Relaxed surfaces of NaCu3Ti4O12 (Im-3)

Miller indices refer to the conventional cell with roughly a = 7.3 Å. A slab's termination, or an adsorbate's site, needn't be the most stable one. Unless it was free, the lattice is the bulk crystal's, which may come from another functional.

A (100) slab with H added as an adsorbate (Cu18HNa6O72Ti24, net moment 0.1 μB), relaxed in r2SCAN with the first 56 atoms held:
121
Lattice="10.4357 0 0 0.1917 10.4352 0 0 0 24.4561" pbc="T T F"
Na 5.312 5.196 5.908
Na 0.19 10.413 5.908
Cu 7.972 2.706 6.096
O 9.803 2.764 6.138
O 8.057 4.537 6.136
Cu 2.85 7.924 6.096
O 4.681 7.982 6.138
O 2.935 9.755 6.136
O 8.036 0.897 6.182
O 6.164 2.794 6.183
O 2.914 6.115 6.181
O 1.042 8.012 6.183
Cu 9.968 4.671 6.437
Cu 4.846 9.888 6.437
Cu 2.662 2.603 7.031
Cu 7.976 7.82 7.031
O 1.372 1.345 7.28
O 3.94 3.866 7.273
O 1.213 4.101 7.344
O 6.686 6.562 7.28
O 9.254 9.084 7.274
O 6.526 9.319 7.345
O 4.139 1.122 7.379
O 9.453 6.34 7.379
Ti 7.82 0.096 7.794
Ti 5.369 2.591 7.801
Ti 2.698 5.314 7.793
Ti 0.247 7.808 7.801
Ti 10.411 2.491 8.031
Ti 7.805 5.141 8.035
Ti 5.289 7.708 8.031
Ti 2.683 10.358 8.035
O 9.506 0.955 8.504
O 6.824 1.571 8.51
O 8.923 3.636 8.519
O 6.252 4.266 8.507
O 4.383 6.173 8.503
O 1.701 6.788 8.509
O 3.801 8.854 8.519
O 1.13 9.483 8.507
Cu 0 0 9.814
Na 5.218 0 9.814
O 2.72 0.673 9.814
O 4.589 2.51 9.814
Cu 2.657 2.609 9.814
Cu 7.875 2.609 9.814
O 0.724 2.707 9.814
O 2.594 4.544 9.814
Na 0.096 5.218 9.814
Cu 5.314 5.218 9.814
O 8.034 5.891 9.814
O 9.903 7.728 9.814
Cu 2.753 7.826 9.814
Cu 7.971 7.826 9.814
O 6.038 7.925 9.814
O 7.907 9.762 9.814
O 9.533 0.94 11.22
O 6.861 1.617 11.163
O 8.884 3.614 11.163
O 6.233 4.292 11.239
O 4.408 6.162 11.231
O 1.738 6.835 11.161
O 3.761 8.832 11.159
O 1.105 9.515 11.226
Ti 2.706 5.178 11.547
Ti 8.018 10.392 11.547
Ti 0.107 2.562 11.634
Ti 5.202 2.617 11.552
Ti 7.92 5.205 11.604
Ti 5.416 7.777 11.635
Ti 10.515 7.834 11.557
Ti 2.801 10.421 11.613
O 4.327 0.901 12.079
O 0.983 4.314 12.07
O 9.637 6.115 12.08
O 6.295 9.53 12.069
O 1.647 1.632 12.275
O 3.66 3.597 12.273
O 6.959 6.847 12.281
O 8.971 8.813 12.268
Cu 7.868 2.596 13.398
Cu 0.113 5.215 13.437
Na 5.29 5.18 13.401
Cu 2.741 7.817 13.389
Cu 5.421 10.426 13.436
Na 10.607 10.401 13.443
O 7.931 0.685 13.474
O 9.788 2.52 13.469
O 5.956 2.698 13.492
O 7.817 4.523 13.49
O 2.802 5.906 13.477
O 4.661 7.745 13.472
O 0.829 7.911 13.479
O 2.698 9.744 13.476
Cu 2.641 2.636 13.761
Cu 7.959 7.862 13.762
O 4.236 1.002 14.673
O 1.096 4.196 14.658
O 9.544 6.217 14.675
O 6.415 9.416 14.657
O 1.624 1.595 15.129
O 9.015 8.85 15.127
Ti 7.856 0.156 15.2
Ti 5.365 2.516 15.177
Ti 10.331 2.574 15.214
O 3.684 3.611 15.154
Ti 8.014 5.122 15.186
Ti 2.714 5.374 15.202
O 6.958 6.829 15.159
Ti 0.318 7.848 15.211
Ti 5.206 7.813 15.216
Ti 2.77 10.267 15.224
O 9.387 1.081 15.712
O 4.335 6.226 15.717
O 1.252 9.366 15.725
O 6.251 4.272 15.82
O 6.627 1.411 15.903
O 9.096 3.84 15.901
O 1.506 6.585 15.907
O 4.022 9.052 15.906
H 5.566 4.967 15.967
